Relaxed structures: Nb3ReSe8

In a sheet of Nb3ReSe8, one Nb atom in 9 (site 3 of 3) was replaced by Ta, W or Bi. All runs used one cell of 36 atoms, in which the atoms and the in-plane lattice relaxed.

A sheet of Nb3ReSe8, spin-polarized, relaxed in PBEsol (our DFT code):
36
Lattice="11.6498 0 0 0 10.0857 0 0 0 16.4195" pbc="T T F"
Se 3.986 0 6.528
Se 0.995 1.681 6.538
Se 6.926 1.681 6.517
Se 3.986 3.362 6.528
Se 0.995 5.043 6.538
Se 6.926 5.043 6.517
Se 3.986 6.724 6.528
Se 0.995 8.405 6.538
Se 6.926 8.405 6.517
Se 9.677 0 6.553
Se 9.677 3.362 6.553
Se 9.677 6.724 6.553
Nb 5.961 0 8.204
Nb 11.607 0 8.204
Nb 3.002 1.681 8.204
Re 8.773 1.681 8.204
Nb 5.961 3.362 8.204
Nb 11.607 3.362 8.204
Nb 3.002 5.043 8.204
Re 8.773 5.043 8.204
Nb 5.961 6.724 8.204
Nb 11.607 6.724 8.204
Nb 3.002 8.405 8.204
Re 8.773 8.405 8.204
Se 3.986 0 9.88
Se 9.677 0 9.855
Se 0.995 1.681 9.87
Se 6.926 1.681 9.892
Se 3.986 3.362 9.88
Se 9.677 3.362 9.855
Se 0.995 5.043 9.87
Se 6.926 5.043 9.892
Se 3.986 6.724 9.88
Se 9.677 6.724 9.855
Se 0.995 8.405 9.87
Se 6.926 8.405 9.892

A sheet of Nb3ReSe8, spin-polarized, relaxed in r2SCAN (our DFT code) (doubtful):
36
Lattice="11.8334 0 0 0 10.2423 0 0 0 16.4195" pbc="T T F"
Se 4.042 0 6.531
Se 1.008 1.707 6.525
Se 7.039 1.707 6.527
Se 4.042 3.414 6.531
Se 1.008 5.121 6.525
Se 7.039 5.121 6.527
Se 4.042 6.828 6.531
Se 1.008 8.535 6.525
Se 7.039 8.535 6.527
Se 9.845 0 6.569
Se 9.845 3.414 6.569
Se 9.845 6.828 6.569
Nb 6.063 0 8.204
Nb 11.804 0 8.204
Nb 3.006 1.707 8.204
Re 8.914 1.707 8.204
Nb 6.063 3.414 8.204
Nb 11.804 3.414 8.204
Nb 3.006 5.121 8.204
Re 8.914 5.121 8.204
Nb 6.063 6.828 8.204
Nb 11.804 6.828 8.204
Nb 3.006 8.535 8.204
Re 8.914 8.535 8.204
Se 9.845 0 9.839
Se 9.845 3.414 9.839
Se 9.845 6.828 9.839
Se 4.042 0 9.877
Se 1.008 1.707 9.883
Se 7.039 1.707 9.881
Se 4.042 3.414 9.877
Se 1.008 5.121 9.883
Se 7.039 5.121 9.881
Se 4.042 6.828 9.877
Se 1.008 8.535 9.883
Se 7.039 8.535 9.881

Ta substituting for Nb (site 3 of 3) in a sheet of Nb3ReSe8, 1 in 9, spin-polarized, relaxed in PBEsol (our DFT code):
36
Lattice="11.6447 0 0 0 10.0817 0 0 0 16.4195" pbc="T T F"
Se 3.969 0 6.546
Se 9.666 0.003 6.544
Se 0.983 1.68 6.543
Se 6.902 1.68 6.546
Se 3.969 3.361 6.546
Se 9.666 3.358 6.544
Se 1.003 5.031 6.53
Se 6.932 5.057 6.499
Se 4.001 6.721 6.493
Se 1.003 8.412 6.53
Se 6.932 8.385 6.499
Se 9.697 6.721 6.578
Ta 2.977 1.68 8.204
Re 8.772 1.68 8.204
Nb 5.961 3.418 8.204
Nb 11.584 3.374 8.204
Re 8.764 5.025 8.204
Nb 3.004 5.113 8.204
Nb 0.014 6.721 8.204
Nb 5.962 6.721 8.204
Nb 3.004 8.329 8.204
Re 8.764 8.417 8.204
Nb 5.961 10.024 8.204
Nb 11.584 10.068 8.204
Se 9.697 6.721 9.83
Se 3.969 0 9.862
Se 9.666 0.003 9.864
Se 0.983 1.68 9.865
Se 6.902 1.68 9.863
Se 3.969 3.361 9.862
Se 9.666 3.358 9.864
Se 1.003 5.031 9.878
Se 6.932 5.057 9.909
Se 4.001 6.721 9.915
Se 1.003 8.412 9.878
Se 6.932 8.385 9.909

W substituting for Nb (site 3 of 3) in a sheet of Nb3ReSe8, 1 in 9, spin-polarized, relaxed in PBEsol (our DFT code):
36
Lattice="11.6039 0 0 0 10.0351 0 0 0 16.4195" pbc="T T F"
Se 3.955 0.046 6.519
Se 1.058 1.673 6.51
Se 6.915 1.673 6.479
Se 3.955 3.299 6.519
Se 0.979 5.032 6.524
Se 6.879 4.988 6.527
Se 9.607 6.69 6.542
Se 0.979 8.348 6.524
Se 6.879 8.393 6.527
Se 9.684 0.008 6.572
Se 9.684 3.337 6.572
Se 3.933 6.69 6.574
Nb 0.048 0.022 8.204
Nb 5.914 0.071 8.204
W 2.972 1.673 8.204
Re 8.732 1.673 8.204
Nb 0.048 3.323 8.204
Nb 5.914 3.274 8.204
Nb 2.944 4.924 8.204
Re 8.733 5.008 8.204
Nb 5.951 6.69 8.204
Nb 11.523 6.69 8.204
Re 8.733 8.372 8.204
Nb 2.944 8.456 8.204
Se 9.684 0.008 9.836
Se 9.684 3.337 9.836
Se 3.933 6.69 9.835
Se 3.955 0.046 9.889
Se 1.058 1.673 9.898
Se 6.915 1.673 9.929
Se 3.955 3.299 9.889
Se 0.979 5.032 9.885
Se 6.879 4.988 9.881
Se 9.607 6.69 9.866
Se 0.979 8.348 9.885
Se 6.879 8.393 9.881

W substituting for Nb (site 3 of 3) in a sheet of Nb3ReSe8, 1 in 9, spin-polarized, relaxed in r2SCAN (our DFT code) (doubtful):
36
Lattice="11.7884 0 0 0 10.2025 0 0 0 16.4195" pbc="T T F"
Se 4.01 0.05 6.529
Se 1.071 1.7 6.522
Se 7.023 1.7 6.51
Se 4.01 3.351 6.529
Se 1 5.119 6.536
Se 6.992 5.079 6.533
Se 9.764 6.802 6.549
Se 1 8.484 6.536
Se 6.992 8.524 6.533
Se 9.834 0.004 6.587
Se 9.834 3.396 6.587
Se 4 6.802 6.574
Nb 0.045 0.025 8.204
Nb 6.008 0.05 8.204
W 3.019 1.7 8.204
Re 8.876 1.7 8.204
Nb 0.045 3.376 8.204
Nb 6.008 3.351 8.204
Nb 2.999 5.003 8.204
Re 8.872 5.104 8.204
Nb 6.041 6.802 8.204
Nb 11.697 6.802 8.204
Re 8.872 8.5 8.204
Nb 2.999 8.601 8.204
Se 9.834 0.004 9.821
Se 9.834 3.396 9.821
Se 4 6.802 9.835
Se 4.01 0.05 9.879
Se 1.071 1.7 9.886
Se 7.023 1.7 9.898
Se 4.01 3.351 9.879
Se 1 5.119 9.872
Se 6.992 5.079 9.875
Se 9.764 6.802 9.859
Se 1 8.484 9.872
Se 6.992 8.524 9.875

Bi substituting for Nb (site 3 of 3) in a sheet of Nb3ReSe8, 1 in 9, spin-polarized, relaxed in PBEsol (our DFT code):
36
Lattice="11.819 0 0 0 10.1979 0 0 0 16.4195" pbc="T T F"
Se 0.709 1.7 6.466
Se 6.984 1.7 6.531
Se 4.178 3.586 6.497
Se 7.073 5.143 6.511
Se 4.087 6.799 6.501
Se 7.073 8.455 6.511
Se 4.178 10.011 6.497
Se 9.745 3.404 6.562
Se 1.033 5.069 6.552
Se 9.885 6.799 6.57
Se 1.033 8.529 6.552
Se 9.745 10.193 6.562
Bi 2.972 1.7 8.204
Re 8.834 1.7 8.204
Nb 11.674 3.424 8.204
Nb 6.127 3.471 8.204
Re 8.909 5.128 8.204
Nb 3.056 5.194 8.204
Nb 0.02 6.799 8.204
Nb 6.067 6.799 8.204
Nb 3.056 8.404 8.204
Re 8.909 8.469 8.204
Nb 6.127 10.126 8.204
Nb 11.674 10.173 8.204
Se 9.745 3.404 9.846
Se 9.885 6.799 9.839
Se 9.745 10.193 9.846
Se 0.709 1.7 9.942
Se 6.984 1.7 9.878
Se 4.178 3.586 9.911
Se 1.033 5.069 9.856
Se 7.073 5.143 9.897
Se 4.087 6.799 9.907
Se 1.033 8.529 9.856
Se 7.073 8.455 9.897
Se 4.178 10.011 9.911

Bi substituting for Nb (site 3 of 3) in a sheet of Nb3ReSe8, 1 in 9, spin-polarized, relaxed in TM (VASP) (doubtful):
36
Lattice="11.835 0 0 0 10.1984 0 0 0 16.4195" pbc="T T F"
Se 0.715 1.7 6.455
Se 7.003 1.7 6.523
Se 4.18 3.573 6.488
Se 1.033 5.067 6.541
Se 7.084 5.144 6.499
Se 4.091 6.799 6.49
Se 1.033 8.531 6.541
Se 7.084 8.454 6.499
Se 4.18 10.025 6.488
Se 9.757 3.412 6.554
Se 9.902 6.799 6.555
Se 9.757 10.186 6.554
Bi 2.971 1.7 8.204
Re 8.853 1.7 8.204
Nb 11.682 3.42 8.204
Nb 6.14 3.473 8.204
Re 8.92 5.141 8.204
Nb 3.06 5.193 8.204
Nb 0.016 6.799 8.204
Nb 6.075 6.799 8.204
Nb 3.06 8.405 8.204
Re 8.92 8.457 8.204
Nb 6.14 10.124 8.204
Nb 11.682 10.178 8.204
Se 7.003 1.7 9.885
Se 9.757 3.412 9.854
Se 4.18 3.573 9.92
Se 1.033 5.067 9.867
Se 7.084 5.144 9.909
Se 4.091 6.799 9.919
Se 9.902 6.799 9.854
Se 1.033 8.531 9.867
Se 7.084 8.454 9.909
Se 4.18 10.025 9.92
Se 9.757 10.186 9.854
Se 0.715 1.7 9.953

Bi substituting for Nb (site 3 of 3) in a sheet of Nb3ReSe8, 1 in 9, spin-polarized, relaxed in HSE06 (our DFT code) (doubtful):
36
Lattice="11.9428 0 0 0 10.2686 0 0 0 16.4195" pbc="T T F"
Se 0.705 1.711 6.487
Se 4.229 3.613 6.521
Se 7.157 5.186 6.523
Se 4.125 6.846 6.505
Se 7.157 8.506 6.523
Se 4.229 10.079 6.521
Se 7.071 1.711 6.551
Se 9.838 3.443 6.577
Se 1.034 5.095 6.56
Se 10.017 6.846 6.577
Se 1.034 8.597 6.56
Se 9.838 10.249 6.577
Bi 3.022 1.711 8.204
Re 8.932 1.711 8.204
Nb 11.761 3.433 8.204
Nb 6.2 3.503 8.204
Re 9.004 5.193 8.204
Nb 3.069 5.255 8.204
Nb 0.033 6.846 8.204
Nb 6.136 6.846 8.204
Nb 3.069 8.437 8.204
Re 9.004 8.498 8.204
Nb 6.2 10.189 8.204
Nb 11.761 10.259 8.204
Se 9.838 3.443 9.831
Se 1.034 5.095 9.848
Se 10.017 6.846 9.831
Se 1.034 8.597 9.848
Se 9.838 10.249 9.831
Se 0.705 1.711 9.921
Se 7.071 1.711 9.857
Se 4.229 3.613 9.887
Se 7.157 5.186 9.885
Se 4.125 6.846 9.903
Se 7.157 8.506 9.885
Se 4.229 10.079 9.887
